Relaxed surfaces of HfTa3N6 (P21/m)

Miller indices refer to the conventional cell with roughly a = 8.6 Å, b = 3.1 Å, c = 8.7 Å, beta = 108.0°. A slab's termination, or an adsorbate's site, needn't be the most stable one. Unless it was free, the lattice is the bulk crystal's, which may come from another functional.

A (30-1) slab (6 Hf, 36 N and 18 Ta atoms), relaxed in RPBE:
60
Lattice="3.1047 0 0 0 25.0922 0 0 0 23.2626" pbc="T T F"
N 2.318 6.666 7.648
N 0.766 3.728 7.716
N 2.318 16.761 7.809
N 2.318 0.858 7.917
N 2.318 12.494 7.883
N 0.766 9.645 8.208
Ta 0.766 5.665 8.451
Ta 2.318 2.77 8.619
Ta 0.766 11.621 8.578
N 0.766 23.045 8.559
Hf 0.766 15.729 8.677
N 0.766 20.181 8.707
Ta 2.318 8.422 8.817
Ta 2.318 21.685 8.925
Ta 0.766 25.08 8.944
Hf 2.318 18.528 8.972
N 2.318 4.739 9.783
N 0.766 7.309 9.779
N 0.766 1.96 9.977
N 0.766 17.267 10.058
N 2.318 14.767 10.167
N 2.318 24.724 10.492
N 0.766 11.963 10.575
N 2.318 9.316 10.789
N 2.318 21.816 10.903
N 2.318 19.096 11.11
Ta 0.766 14.031 11.421
Ta 0.766 20.328 11.542
Hf 2.318 1.566 11.624
Ta 2.318 17.014 11.567
Hf 0.766 23.558 11.628
Ta 2.318 4.796 11.71
Ta 0.766 8.11 11.685
Ta 2.318 11.093 11.831
N 0.766 6.028 12.142
N 0.766 3.308 12.35
N 0.766 15.808 12.463
N 2.318 13.161 12.677
N 0.766 0.4 12.76
N 0.766 10.357 13.086
N 2.318 7.857 13.194
N 2.318 23.164 13.276
N 2.318 17.815 13.473
N 0.766 20.385 13.469
Ta 2.318 0.044 14.308
Ta 0.766 3.439 14.327
Hf 0.766 6.596 14.281
Ta 0.766 16.702 14.435
N 2.318 4.943 14.545
Hf 2.318 9.395 14.575
Ta 0.766 22.354 14.634
N 2.318 2.079 14.693
Ta 2.318 13.503 14.674
Ta 2.318 19.459 14.801
N 2.318 15.479 15.044
N 0.766 24.266 15.335
N 0.766 8.363 15.444
N 0.766 12.63 15.369
N 2.318 21.396 15.536
N 0.766 18.458 15.604

A (30-1) slab with H added as an adsorbate (1 H, 12 Hf, 72 N and 36 Ta atoms), relaxed in RPBE with the first 72 atoms held:
121
Lattice="6.2093 0 0 0 25.0922 0 0 0 23.2626" pbc="T T F"
N 2.318 6.666 6.398
N 5.423 6.666 6.398
N 0.766 3.728 6.466
N 3.871 3.728 6.466
N 2.318 12.494 6.633
N 5.423 12.494 6.633
N 2.318 16.761 6.559
N 5.423 16.761 6.559
N 2.318 0.858 6.667
N 5.423 0.858 6.667
N 0.766 9.645 6.958
N 3.871 9.645 6.958
Ta 0.766 5.665 7.201
Ta 3.871 5.665 7.201
Ta 0.766 11.621 7.328
Ta 3.871 11.621 7.328
N 0.766 23.045 7.309
N 3.871 23.045 7.309
Ta 2.318 2.77 7.369
Ta 5.423 2.77 7.369
Hf 0.766 15.729 7.427
Hf 3.871 15.729 7.427
N 0.766 20.181 7.457
N 3.871 20.181 7.457
Ta 2.318 8.422 7.567
Ta 5.423 8.422 7.567
Hf 2.318 18.528 7.722
Hf 5.423 18.528 7.722
Ta 2.318 21.685 7.675
Ta 5.423 21.685 7.675
Ta 0.766 25.08 7.694
Ta 3.871 25.08 7.694
N 2.318 4.739 8.533
N 5.423 4.739 8.533
N 0.766 7.309 8.529
N 3.871 7.309 8.529
N 0.766 1.96 8.727
N 3.871 1.96 8.727
N 0.766 17.267 8.808
N 3.871 17.267 8.808
N 2.318 14.767 8.917
N 5.423 14.767 8.917
N 2.318 24.724 9.242
N 5.423 24.724 9.242
N 0.766 11.963 9.325
N 3.871 11.963 9.325
N 2.318 9.316 9.539
N 5.423 9.316 9.539
N 2.318 21.816 9.653
N 5.423 21.816 9.653
N 2.318 19.096 9.86
N 5.423 19.096 9.86
Ta 0.766 14.031 10.171
Ta 3.871 14.031 10.171
Ta 2.318 17.014 10.317
Ta 5.423 17.014 10.317
Ta 0.766 20.328 10.292
Ta 3.871 20.328 10.292
Hf 2.318 1.566 10.374
Hf 5.423 1.566 10.374
Ta 0.766 8.11 10.435
Ta 3.871 8.11 10.435
Hf 0.766 23.558 10.378
Hf 3.871 23.558 10.378
Ta 2.318 4.796 10.46
Ta 5.423 4.796 10.46
Ta 2.318 11.093 10.581
Ta 5.423 11.093 10.581
N 0.766 6.028 10.892
N 3.871 6.028 10.892
N 0.766 3.308 11.1
N 3.871 3.308 11.1
N 0.766 15.812 11.212
N 3.871 15.812 11.212
N 2.318 13.162 11.43
N 5.423 13.162 11.43
N 0.766 0.401 11.512
N 3.87 0.399 11.511
N 0.766 10.312 11.843
N 3.871 10.37 11.873
N 2.31 7.849 11.955
N 5.431 7.849 11.955
N 2.318 23.159 12.024
N 5.422 23.159 12.024
N 2.319 17.816 12.222
N 5.422 17.816 12.222
N 0.765 20.383 12.219
N 3.87 20.384 12.219
Hf 0.766 6.506 12.994
Hf 3.87 6.603 13.042
Ta 2.317 0.046 13.067
Ta 5.421 0.046 13.067
Ta 0.766 3.421 13.076
Ta 3.87 3.443 13.078
Hf 2.357 9.438 13.24
Hf 5.384 9.438 13.241
Ta 0.766 16.701 13.182
Ta 3.87 16.702 13.184
N 2.316 4.944 13.308
N 5.424 4.945 13.307
Ta 2.317 13.504 13.426
Ta 5.424 13.504 13.426
Ta 0.764 22.353 13.379
Ta 3.869 22.353 13.379
N 2.321 2.069 13.46
N 5.419 2.069 13.46
Ta 2.318 19.459 13.552
Ta 5.423 19.459 13.552
N 2.318 15.48 13.795
N 5.423 15.48 13.795
N 0.766 12.628 14.123
N 3.871 12.638 14.128
N 0.765 24.265 14.086
N 3.869 24.266 14.087
N 3.871 8.383 14.196
N 0.766 8.394 14.296
N 2.317 21.395 14.286
N 5.422 21.395 14.286
N 0.765 18.458 14.353
N 3.87 18.458 14.354
H 0.767 8.195 15.3

A (30-1) slab with OH added as an adsorbate (1 H, 12 Hf, 72 N, 1 O and 36 Ta atoms), relaxed in RPBE with the first 72 atoms held:
122
Lattice="6.2093 0 0 0 25.0922 0 0 0 23.2626" pbc="T T F"
N 2.318 6.666 6.398
N 5.423 6.666 6.398
N 0.766 3.728 6.466
N 3.871 3.728 6.466
N 2.318 12.494 6.633
N 5.423 12.494 6.633
N 2.318 16.761 6.559
N 5.423 16.761 6.559
N 2.318 0.858 6.667
N 5.423 0.858 6.667
N 0.766 9.645 6.958
N 3.871 9.645 6.958
Ta 0.766 5.665 7.201
Ta 3.871 5.665 7.201
Ta 0.766 11.621 7.328
Ta 3.871 11.621 7.328
N 0.766 23.045 7.309
N 3.871 23.045 7.309
Ta 2.318 2.77 7.369
Ta 5.423 2.77 7.369
Hf 0.766 15.729 7.427
Hf 3.871 15.729 7.427
N 0.766 20.181 7.457
N 3.871 20.181 7.457
Ta 2.318 8.422 7.567
Ta 5.423 8.422 7.567
Hf 2.318 18.528 7.722
Hf 5.423 18.528 7.722
Ta 2.318 21.685 7.675
Ta 5.423 21.685 7.675
Ta 0.766 25.08 7.694
Ta 3.871 25.08 7.694
N 2.318 4.739 8.533
N 5.423 4.739 8.533
N 0.766 7.309 8.529
N 3.871 7.309 8.529
N 0.766 1.96 8.727
N 3.871 1.96 8.727
N 0.766 17.267 8.808
N 3.871 17.267 8.808
N 2.318 14.767 8.917
N 5.423 14.767 8.917
N 2.318 24.724 9.242
N 5.423 24.724 9.242
N 0.766 11.963 9.325
N 3.871 11.963 9.325
N 2.318 9.316 9.539
N 5.423 9.316 9.539
N 2.318 21.816 9.653
N 5.423 21.816 9.653
N 2.318 19.096 9.86
N 5.423 19.096 9.86
Ta 0.766 14.031 10.171
Ta 3.871 14.031 10.171
Ta 2.318 17.014 10.317
Ta 5.423 17.014 10.317
Ta 0.766 20.328 10.292
Ta 3.871 20.328 10.292
Hf 2.318 1.566 10.374
Hf 5.423 1.566 10.374
Ta 0.766 8.11 10.435
Ta 3.871 8.11 10.435
Hf 0.766 23.558 10.378
Hf 3.871 23.558 10.378
Ta 2.318 4.796 10.46
Ta 5.423 4.796 10.46
Ta 2.318 11.093 10.581
Ta 5.423 11.093 10.581
N 0.766 6.028 10.892
N 3.871 6.028 10.892
N 0.766 3.308 11.1
N 3.871 3.308 11.1
N 0.766 15.806 11.213
N 3.871 15.806 11.213
N 2.319 13.157 11.428
N 5.423 13.157 11.428
N 0.766 0.376 11.498
N 3.87 0.37 11.488
N 0.766 10.366 11.835
N 3.871 10.362 11.834
N 2.317 7.868 11.937
N 5.424 7.867 11.937
N 2.319 23.148 12.024
N 5.422 23.148 12.024
N 2.318 17.812 12.222
N 5.423 17.812 12.222
N 0.766 20.381 12.219
N 3.871 20.379 12.219
Ta 2.318 0.035 13.039
Ta 5.422 0.034 13.038
Hf 0.767 6.6 13.024
Hf 3.871 6.591 13.017
Ta 3.869 3.421 13.06
N 2.339 4.96 13.246
Ta 0.766 16.697 13.184
Ta 3.871 16.697 13.184
N 2.353 2.054 13.343
N 5.387 2.054 13.336
N 5.402 4.959 13.253
Hf 2.319 9.4 13.327
Hf 5.422 9.4 13.327
Ta 0.763 3.476 13.411
Ta 2.318 13.498 13.424
Ta 5.423 13.498 13.424
Ta 0.766 22.349 13.386
Ta 3.87 22.351 13.385
Ta 2.318 19.455 13.551
Ta 5.423 19.455 13.551
N 2.318 15.475 13.792
N 5.423 15.475 13.792
N 0.766 12.623 14.118
N 3.871 12.622 14.116
N 0.766 24.263 14.077
N 3.87 24.261 14.076
N 0.766 8.366 14.187
N 3.871 8.368 14.186
N 2.318 21.39 14.289
N 5.423 21.39 14.289
N 0.766 18.453 14.353
N 3.871 18.453 14.353
O 0.766 3.5 15.343
H 0.839 2.817 16.024

A (30-1) slab with OH added as an adsorbate (1 H, 12 Hf, 72 N, 1 O and 36 Ta atoms), relaxed in RPBE with the first 72 atoms held:
122
Lattice="6.2093 0 0 0 25.0922 0 0 0 23.2626" pbc="T T F"
N 2.318 6.666 6.398
N 5.423 6.666 6.398
N 0.766 3.728 6.466
N 3.871 3.728 6.466
N 2.318 12.494 6.633
N 5.423 12.494 6.633
N 2.318 16.761 6.559
N 5.423 16.761 6.559
N 2.318 0.858 6.667
N 5.423 0.858 6.667
N 0.766 9.645 6.958
N 3.871 9.645 6.958
Ta 0.766 5.665 7.201
Ta 3.871 5.665 7.201
Ta 0.766 11.621 7.328
Ta 3.871 11.621 7.328
N 0.766 23.045 7.309
N 3.871 23.045 7.309
Ta 2.318 2.77 7.369
Ta 5.423 2.77 7.369
Hf 0.766 15.729 7.427
Hf 3.871 15.729 7.427
N 0.766 20.181 7.457
N 3.871 20.181 7.457
Ta 2.318 8.422 7.567
Ta 5.423 8.422 7.567
Hf 2.318 18.528 7.722
Hf 5.423 18.528 7.722
Ta 2.318 21.685 7.675
Ta 5.423 21.685 7.675
Ta 0.766 25.08 7.694
Ta 3.871 25.08 7.694
N 2.318 4.739 8.533
N 5.423 4.739 8.533
N 0.766 7.309 8.529
N 3.871 7.309 8.529
N 0.766 1.96 8.727
N 3.871 1.96 8.727
N 0.766 17.267 8.808
N 3.871 17.267 8.808
N 2.318 14.767 8.917
N 5.423 14.767 8.917
N 2.318 24.724 9.242
N 5.423 24.724 9.242
N 0.766 11.963 9.325
N 3.871 11.963 9.325
N 2.318 9.316 9.539
N 5.423 9.316 9.539
N 2.318 21.816 9.653
N 5.423 21.816 9.653
N 2.318 19.096 9.86
N 5.423 19.096 9.86
Ta 0.766 14.031 10.171
Ta 3.871 14.031 10.171
Ta 2.318 17.014 10.317
Ta 5.423 17.014 10.317
Ta 0.766 20.328 10.292
Ta 3.871 20.328 10.292
Hf 2.318 1.566 10.374
Hf 5.423 1.566 10.374
Ta 0.766 8.11 10.435
Ta 3.871 8.11 10.435
Hf 0.766 23.558 10.378
Hf 3.871 23.558 10.378
Ta 2.318 4.796 10.46
Ta 5.423 4.796 10.46
Ta 2.318 11.093 10.581
Ta 5.423 11.093 10.581
N 0.766 6.028 10.892
N 3.871 6.028 10.892
N 0.766 3.308 11.1
N 3.871 3.308 11.1
N 0.766 15.811 11.225
N 3.871 15.811 11.223
N 2.308 13.168 11.412
N 5.434 13.168 11.412
N 0.766 0.403 11.507
N 3.871 0.404 11.508
N 0.766 10.345 11.747
N 3.871 10.432 11.815
N 2.33 7.88 11.947
N 5.412 7.88 11.947
N 2.319 23.176 12.027
N 5.423 23.176 12.027
N 2.315 17.877 12.202
N 5.427 17.877 12.202
N 0.766 20.436 12.219
N 3.871 20.433 12.219
Hf 0.766 6.479 12.992
Hf 3.871 6.642 13.025
Ta 2.319 0.05 13.056
Ta 5.422 0.05 13.056
Ta 0.766 3.397 13.076
Ta 3.871 3.445 13.072
Ta 0.766 16.795 13.186
Ta 3.871 16.794 13.188
N 2.334 4.907 13.276
N 5.407 4.907 13.276
N 2.32 2.072 13.447
N 5.421 2.072 13.447
Ta 2.341 13.675 13.39
Ta 5.401 13.675 13.39
Ta 0.766 22.38 13.389
Ta 3.871 22.38 13.388
Hf 2.241 9.355 13.521
Hf 5.5 9.355 13.521
Ta 2.318 19.515 13.54
Ta 5.423 19.515 13.54
N 2.326 15.617 13.821
N 5.416 15.617 13.821
N 3.871 12.816 14.136
N 0.766 24.286 14.089
N 3.871 24.286 14.09
N 0.766 8.06 14.202
N 0.766 13.029 14.222
N 3.871 8.373 14.264
N 2.318 21.432 14.3
N 5.423 21.432 14.3
N 0.766 18.522 14.354
N 3.871 18.524 14.353
O 0.766 10.505 14.615
H 0.766 11.509 14.607

A (30-1) slab with H added as an adsorbate (1 H, 12 Hf, 72 N and 36 Ta atoms), relaxed in RPBE with the first 60 atoms held:
121
Lattice="6.2093 0 0 0 25.0922 0 0 0 23.2626" pbc="T T F"
N 2.318 6.666 6.398
N 5.423 6.666 6.398
N 0.766 3.728 6.466
N 3.871 3.728 6.466
N 2.318 12.494 6.633
N 5.423 12.494 6.633
N 2.318 16.761 6.559
N 5.423 16.761 6.559
N 2.318 0.858 6.667
N 5.423 0.858 6.667
N 0.766 9.645 6.958
N 3.871 9.645 6.958
Ta 0.766 5.665 7.201
Ta 3.871 5.665 7.201
Ta 0.766 11.621 7.328
Ta 3.871 11.621 7.328
N 0.766 23.045 7.309
N 3.871 23.045 7.309
Ta 2.318 2.77 7.369
Ta 5.423 2.77 7.369
Hf 0.766 15.729 7.427
Hf 3.871 15.729 7.427
N 0.766 20.181 7.457
N 3.871 20.181 7.457
Ta 2.318 8.422 7.567
Ta 5.423 8.422 7.567
Hf 2.318 18.528 7.722
Hf 5.423 18.528 7.722
Ta 2.318 21.685 7.675
Ta 5.423 21.685 7.675
Ta 0.766 25.08 7.694
Ta 3.871 25.08 7.694
N 2.318 4.739 8.533
N 5.423 4.739 8.533
N 0.766 7.309 8.529
N 3.871 7.309 8.529
N 0.766 1.96 8.727
N 3.871 1.96 8.727
N 0.766 17.267 8.808
N 3.871 17.267 8.808
N 2.318 14.767 8.917
N 5.423 14.767 8.917
N 2.318 24.724 9.242
N 5.423 24.724 9.242
N 0.766 11.963 9.325
N 3.871 11.963 9.325
N 2.318 9.316 9.539
N 5.423 9.316 9.539
N 2.318 21.816 9.653
N 5.423 21.816 9.653
N 2.318 19.096 9.86
N 5.423 19.096 9.86
Ta 0.766 14.031 10.171
Ta 3.871 14.031 10.171
Ta 2.318 17.014 10.317
Ta 5.423 17.014 10.317
Ta 0.766 20.328 10.292
Ta 3.871 20.328 10.292
Hf 0.766 23.558 10.378
Hf 3.871 23.558 10.378
Hf 2.318 1.567 10.373
Hf 5.423 1.567 10.373
Ta 0.766 8.114 10.428
Ta 3.871 8.102 10.429
Ta 2.321 4.784 10.458
Ta 5.42 4.784 10.458
Ta 2.316 11.105 10.583
Ta 5.425 11.105 10.583
N 0.766 6.031 10.903
N 3.871 6.024 10.901
N 0.766 3.303 11.097
N 3.871 3.309 11.102
N 0.766 15.813 11.213
N 3.871 15.813 11.213
N 2.318 13.163 11.432
N 5.423 13.163 11.432
N 0.766 0.4 11.511
N 3.871 0.4 11.511
N 0.766 10.321 11.843
N 3.871 10.379 11.874
N 2.312 7.853 11.951
N 5.429 7.853 11.951
N 2.319 23.158 12.024
N 5.423 23.158 12.024
N 2.32 17.817 12.223
N 5.423 17.817 12.223
N 0.766 20.384 12.219
N 3.871 20.384 12.22
Hf 0.766 6.506 12.993
Hf 3.871 6.604 13.042
Ta 2.319 0.047 13.069
Ta 5.423 0.046 13.07
Ta 0.766 3.422 13.075
Ta 3.871 3.444 13.081
Hf 2.358 9.441 13.236
Hf 5.384 9.441 13.236
Ta 0.766 16.702 13.182
Ta 3.871 16.702 13.184
N 2.317 4.944 13.311
N 5.425 4.944 13.311
Ta 2.318 13.506 13.429
Ta 5.424 13.505 13.429
Ta 0.766 22.353 13.377
Ta 3.871 22.352 13.378
N 2.321 2.069 13.462
N 5.42 2.069 13.461
Ta 2.319 19.459 13.552
Ta 5.423 19.459 13.552
N 2.318 15.482 13.797
N 5.424 15.482 13.797
N 0.766 12.63 14.126
N 3.871 12.64 14.131
N 0.766 24.266 14.086
N 3.871 24.268 14.087
N 3.871 8.386 14.193
N 0.766 8.397 14.29
N 2.318 21.395 14.286
N 5.423 21.395 14.285
N 0.766 18.46 14.354
N 3.871 18.46 14.355
H 0.769 8.193 15.294

A (30-1) slab with N added as an adsorbate (12 Hf, 73 N and 36 Ta atoms), relaxed in RPBE with the first 60 atoms held:
121
Lattice="6.2093 0 0 0 25.0922 0 0 0 23.2626" pbc="T T F"
N 2.318 6.666 6.398
N 5.423 6.666 6.398
N 0.766 3.728 6.466
N 3.871 3.728 6.466
N 2.318 12.494 6.633
N 5.423 12.494 6.633
N 2.318 16.761 6.559
N 5.423 16.761 6.559
N 2.318 0.858 6.667
N 5.423 0.858 6.667
N 0.766 9.645 6.958
N 3.871 9.645 6.958
Ta 0.766 5.665 7.201
Ta 3.871 5.665 7.201
Ta 0.766 11.621 7.328
Ta 3.871 11.621 7.328
N 0.766 23.045 7.309
N 3.871 23.045 7.309
Ta 2.318 2.77 7.369
Ta 5.423 2.77 7.369
Hf 0.766 15.729 7.427
Hf 3.871 15.729 7.427
N 0.766 20.181 7.457
N 3.871 20.181 7.457
Ta 2.318 8.422 7.567
Ta 5.423 8.422 7.567
Hf 2.318 18.528 7.722
Hf 5.423 18.528 7.722
Ta 2.318 21.685 7.675
Ta 5.423 21.685 7.675
Ta 0.766 25.08 7.694
Ta 3.871 25.08 7.694
N 2.318 4.739 8.533
N 5.423 4.739 8.533
N 0.766 7.309 8.529
N 3.871 7.309 8.529
N 0.766 1.96 8.727
N 3.871 1.96 8.727
N 0.766 17.267 8.808
N 3.871 17.267 8.808
N 2.318 14.767 8.917
N 5.423 14.767 8.917
N 2.318 24.724 9.242
N 5.423 24.724 9.242
N 0.766 11.963 9.325
N 3.871 11.963 9.325
N 2.318 9.316 9.539
N 5.423 9.316 9.539
N 2.318 21.816 9.653
N 5.423 21.816 9.653
N 2.318 19.096 9.86
N 5.423 19.096 9.86
Ta 0.766 14.031 10.171
Ta 3.871 14.031 10.171
Ta 2.318 17.014 10.317
Ta 5.423 17.014 10.317
Ta 0.766 20.328 10.292
Ta 3.871 20.328 10.292
Hf 0.766 23.558 10.378
Hf 3.871 23.558 10.378
Hf 2.324 1.564 10.422
Hf 5.418 1.564 10.422
Ta 0.766 8.127 10.439
Ta 3.871 8.128 10.436
Ta 2.318 4.839 10.454
Ta 5.424 4.839 10.454
Ta 2.318 11.097 10.575
Ta 5.423 11.097 10.575
N 0.766 6.06 10.894
N 3.871 6.06 10.892
N 3.871 3.355 11.048
N 0.766 3.34 11.06
N 0.766 15.797 11.204
N 3.871 15.797 11.204
N 2.318 13.155 11.428
N 5.423 13.155 11.428
N 0.766 0.371 11.532
N 3.871 0.408 11.537
N 0.766 10.362 11.828
N 3.871 10.364 11.828
N 2.32 7.884 11.958
N 5.422 7.884 11.958
N 2.325 23.151 12.014
N 5.417 23.151 12.014
N 2.319 17.781 12.221
N 5.423 17.781 12.221
N 0.766 20.339 12.214
N 3.871 20.332 12.207
Ta 0.766 3.43 13.04
Ta 3.87 3.457 13.031
Hf 0.766 6.646 13.036
Hf 3.871 6.653 13.033
Ta 2.3 25.065 13.077
Ta 5.441 25.065 13.077
Ta 0.766 16.673 13.184
Ta 3.871 16.671 13.183
N 2.336 2.179 13.284
N 5.405 2.179 13.284
N 2.315 4.991 13.271
N 5.426 4.991 13.271
Hf 2.318 9.441 13.331
Hf 5.424 9.441 13.331
Ta 0.766 22.321 13.335
Ta 2.318 13.468 13.425
Ta 5.423 13.468 13.425
Ta 3.871 22.317 13.406
Ta 2.32 19.429 13.558
Ta 5.422 19.429 13.558
N 2.318 15.442 13.789
N 5.423 15.442 13.789
N 0.766 12.575 14.104
N 3.871 12.575 14.103
N 3.871 24.203 14.115
N 0.766 8.403 14.198
N 3.871 8.404 14.199
N 2.335 21.333 14.268
N 5.406 21.333 14.268
N 0.766 24.019 14.305
N 0.766 18.413 14.351
N 3.871 18.412 14.353
N 0.766 0.25 14.56

A (30-1) slab with N added as an adsorbate (12 Hf, 73 N and 36 Ta atoms), relaxed in RPBE with the first 60 atoms held:
121
Lattice="6.2093 0 0 0 25.0922 0 0 0 23.2626" pbc="T T F"
N 2.318 6.666 6.398
N 5.423 6.666 6.398
N 0.766 3.728 6.466
N 3.871 3.728 6.466
N 2.318 12.494 6.633
N 5.423 12.494 6.633
N 2.318 16.761 6.559
N 5.423 16.761 6.559
N 2.318 0.858 6.667
N 5.423 0.858 6.667
N 0.766 9.645 6.958
N 3.871 9.645 6.958
Ta 0.766 5.665 7.201
Ta 3.871 5.665 7.201
Ta 0.766 11.621 7.328
Ta 3.871 11.621 7.328
N 0.766 23.045 7.309
N 3.871 23.045 7.309
Ta 2.318 2.77 7.369
Ta 5.423 2.77 7.369
Hf 0.766 15.729 7.427
Hf 3.871 15.729 7.427
N 0.766 20.181 7.457
N 3.871 20.181 7.457
Ta 2.318 8.422 7.567
Ta 5.423 8.422 7.567
Hf 2.318 18.528 7.722
Hf 5.423 18.528 7.722
Ta 2.318 21.685 7.675
Ta 5.423 21.685 7.675
Ta 0.766 25.08 7.694
Ta 3.871 25.08 7.694
N 2.318 4.739 8.533
N 5.423 4.739 8.533
N 0.766 7.309 8.529
N 3.871 7.309 8.529
N 0.766 1.96 8.727
N 3.871 1.96 8.727
N 0.766 17.267 8.808
N 3.871 17.267 8.808
N 2.318 14.767 8.917
N 5.423 14.767 8.917
N 2.318 24.724 9.242
N 5.423 24.724 9.242
N 0.766 11.963 9.325
N 3.871 11.963 9.325
N 2.318 9.316 9.539
N 5.423 9.316 9.539
N 2.318 21.816 9.653
N 5.423 21.816 9.653
N 2.318 19.096 9.86
N 5.423 19.096 9.86
Ta 0.766 14.031 10.171
Ta 3.871 14.031 10.171
Ta 2.318 17.014 10.317
Ta 5.423 17.014 10.317
Ta 0.766 20.328 10.292
Ta 3.871 20.328 10.292
Hf 0.766 23.558 10.378
Hf 3.871 23.558 10.378
Hf 2.319 1.562 10.375
Hf 5.422 1.562 10.375
Ta 0.766 8.101 10.44
Ta 3.871 8.089 10.443
Ta 2.323 4.797 10.463
Ta 5.418 4.797 10.463
Ta 2.321 11.079 10.589
Ta 5.42 11.079 10.589
N 0.766 6.008 10.844
N 3.87 6.02 10.889
N 0.766 3.3 11.096
N 3.871 3.289 11.089
N 0.766 15.806 11.213
N 3.871 15.805 11.214
N 2.315 13.16 11.418
N 5.426 13.16 11.418
N 0.766 0.397 11.508
N 3.871 0.396 11.509
N 0.766 10.303 11.82
N 2.317 7.845 11.938
N 5.424 7.845 11.938
N 3.871 10.396 11.889
N 2.318 23.168 12.027
N 5.424 23.168 12.027
N 2.318 17.829 12.216
N 5.423 17.829 12.216
N 0.766 20.394 12.219
N 3.871 20.395 12.219
Ta 2.318 0.039 13.05
Ta 5.423 0.039 13.05
Hf 0.766 6.614 13.015
Ta 0.766 3.441 13.068
Ta 3.871 3.43 13.071
Hf 3.871 6.642 13.065
Ta 0.766 16.718 13.187
Ta 3.871 16.719 13.189
N 2.331 4.908 13.263
N 5.41 4.908 13.264
Hf 2.319 9.441 13.343
Hf 5.423 9.442 13.343
N 2.316 2.082 13.426
N 5.425 2.082 13.426
Ta 2.322 13.536 13.415
Ta 5.419 13.536 13.415
Ta 0.766 22.359 13.391
Ta 3.871 22.358 13.39
Ta 2.318 19.468 13.547
Ta 5.423 19.468 13.547
N 2.32 15.512 13.796
N 5.422 15.512 13.796
N 0.766 12.699 14.112
N 3.871 12.663 14.112
N 0.766 24.266 14.087
N 3.871 24.266 14.086
N 3.871 8.384 14.202
N 0.766 8.133 14.35
N 2.318 21.402 14.29
N 5.423 21.402 14.29
N 0.766 18.469 14.352
N 3.871 18.47 14.352
N 0.766 9.405 14.843

A (30-1) slab with N added as an adsorbate (12 Hf, 73 N and 36 Ta atoms), relaxed in RPBE with the first 60 atoms held:
121
Lattice="6.2093 0 0 0 25.0922 0 0 0 23.2626" pbc="T T F"
N 2.318 6.666 6.398
N 5.423 6.666 6.398
N 0.766 3.728 6.466
N 3.871 3.728 6.466
N 2.318 12.494 6.633
N 5.423 12.494 6.633
N 2.318 16.761 6.559
N 5.423 16.761 6.559
N 2.318 0.858 6.667
N 5.423 0.858 6.667
N 0.766 9.645 6.958
N 3.871 9.645 6.958
Ta 0.766 5.665 7.201
Ta 3.871 5.665 7.201
Ta 0.766 11.621 7.328
Ta 3.871 11.621 7.328
N 0.766 23.045 7.309
N 3.871 23.045 7.309
Ta 2.318 2.77 7.369
Ta 5.423 2.77 7.369
Hf 0.766 15.729 7.427
Hf 3.871 15.729 7.427
N 0.766 20.181 7.457
N 3.871 20.181 7.457
Ta 2.318 8.422 7.567
Ta 5.423 8.422 7.567
Hf 2.318 18.528 7.722
Hf 5.423 18.528 7.722
Ta 2.318 21.685 7.675
Ta 5.423 21.685 7.675
Ta 0.766 25.08 7.694
Ta 3.871 25.08 7.694
N 2.318 4.739 8.533
N 5.423 4.739 8.533
N 0.766 7.309 8.529
N 3.871 7.309 8.529
N 0.766 1.96 8.727
N 3.871 1.96 8.727
N 0.766 17.267 8.808
N 3.871 17.267 8.808
N 2.318 14.767 8.917
N 5.423 14.767 8.917
N 2.318 24.724 9.242
N 5.423 24.724 9.242
N 0.766 11.963 9.325
N 3.871 11.963 9.325
N 2.318 9.316 9.539
N 5.423 9.316 9.539
N 2.318 21.816 9.653
N 5.423 21.816 9.653
N 2.318 19.096 9.86
N 5.423 19.096 9.86
Ta 0.766 14.031 10.171
Ta 3.871 14.031 10.171
Ta 2.318 17.014 10.317
Ta 5.423 17.014 10.317
Ta 0.766 20.328 10.292
Ta 3.871 20.328 10.292
Hf 0.766 23.558 10.378
Hf 3.871 23.558 10.378
Hf 2.298 1.63 10.419
Hf 5.443 1.63 10.419
Ta 0.766 8.11 10.444
Ta 3.871 8.081 10.427
Ta 2.266 4.751 10.49
Ta 5.476 4.751 10.49
Ta 2.319 11.079 10.58
Ta 5.422 11.079 10.58
N 0.766 3.307 10.855
N 0.766 6.048 10.878
N 3.871 6.032 10.852
N 3.871 3.278 11.087
N 0.766 15.802 11.208
N 3.871 15.802 11.209
N 2.318 13.156 11.425
N 5.423 13.156 11.425
N 0.766 0.391 11.501
N 3.871 0.37 11.5
N 0.766 10.37 11.819
N 3.871 10.377 11.824
N 2.315 7.86 11.936
N 5.426 7.86 11.936
N 2.319 23.138 12.023
N 5.422 23.138 12.023
N 2.318 17.808 12.219
N 5.423 17.808 12.219
N 0.766 20.376 12.213
N 3.871 20.376 12.213
Hf 0.766 6.559 13.035
Hf 3.871 6.55 12.991
Ta 2.324 0.077 13.088
Ta 5.417 0.077 13.088
Ta 3.871 3.4 13.08
N 2.363 4.959 13.217
N 5.379 4.959 13.217
Ta 0.766 16.703 13.186
Ta 3.871 16.703 13.186
Hf 2.321 9.374 13.345
Hf 5.421 9.374 13.345
N 2.376 2.043 13.399
N 5.365 2.043 13.399
Ta 2.318 13.501 13.421
Ta 5.423 13.501 13.421
Ta 0.766 22.368 13.371
Ta 3.871 22.365 13.375
Ta 2.318 19.469 13.553
Ta 5.423 19.469 13.553
Ta 0.766 3.459 13.807
N 2.318 15.478 13.787
N 5.423 15.478 13.787
N 0.766 12.621 14.107
N 3.871 12.624 14.108
N 0.766 24.278 14.068
N 3.871 24.274 14.081
N 0.766 8.354 14.181
N 3.871 8.357 14.175
N 0.766 18.456 14.346
N 3.871 18.457 14.346
N 2.318 21.392 14.279
N 5.423 21.392 14.279
N 0.766 3.715 15.53
